Relaxed surfaces of Ni4O5 (I4/m)

Miller indices refer to the conventional cell with roughly a = 6.4 Å, c = 4.0 Å. A slab's termination, or an adsorbate's site, needn't be the most stable one. Unless it was free, the lattice is the bulk crystal's, which may come from another functional.

A (001) slab (24 Ni and 30 O atoms), relaxed in r2SCAN:
54
Lattice="6.6431 0 0 -0.0442 6.6728 0 0 0 23.6259" pbc="T T F"
O 3.3 3.336 6.706
Ni 3.991 1.431 6.99
Ni 1.399 2.656 6.979
Ni 5.202 4.016 6.979
Ni 2.61 5.241 6.99
O 2.175 0.788 7.055
O 5.841 2.177 7.056
O 0.76 4.495 7.056
O 4.426 5.884 7.055
O 0.001 0 8.881
Ni 1.868 0.653 8.906
O 4.226 1.14 8.925
Ni 5.989 1.862 8.909
O 1.134 2.401 8.927
O 5.467 4.271 8.927
Ni 0.611 4.811 8.909
O 2.374 5.532 8.925
Ni 4.732 6.019 8.906
O 2.133 0.787 10.805
Ni 3.953 1.455 10.85
O 5.83 2.118 10.819
O 3.3 3.337 10.76
O 0.77 4.556 10.82
O 4.467 5.885 10.805
Ni 1.438 2.704 10.863
Ni 5.161 3.969 10.863
Ni 2.647 5.218 10.85
Ni 1.861 0.632 12.763
O 4.113 1.219 12.807
Ni 5.99 1.882 12.776
O 1.167 2.549 12.821
O 5.432 4.125 12.821
Ni 0.609 4.791 12.776
O 2.486 5.453 12.806
Ni 4.737 6.04 12.763
O -0.001 0 12.866
O 2.166 0.935 14.699
Ni 3.954 1.474 14.717
O 5.717 2.196 14.701
Ni 1.431 2.683 14.72
O 3.299 3.337 14.745
Ni 5.166 3.99 14.72
O 0.881 4.477 14.701
Ni 2.644 5.198 14.717
O 4.432 5.739 14.699
Ni 1.901 0.68 16.647
O 4.102 1.16 16.57
Ni 5.952 1.906 16.636
O 1.125 2.549 16.571
O 5.473 4.125 16.571
Ni 0.645 4.768 16.636
O 2.496 5.514 16.57
Ni 4.696 5.993 16.647
O 6.642 0.001 16.92
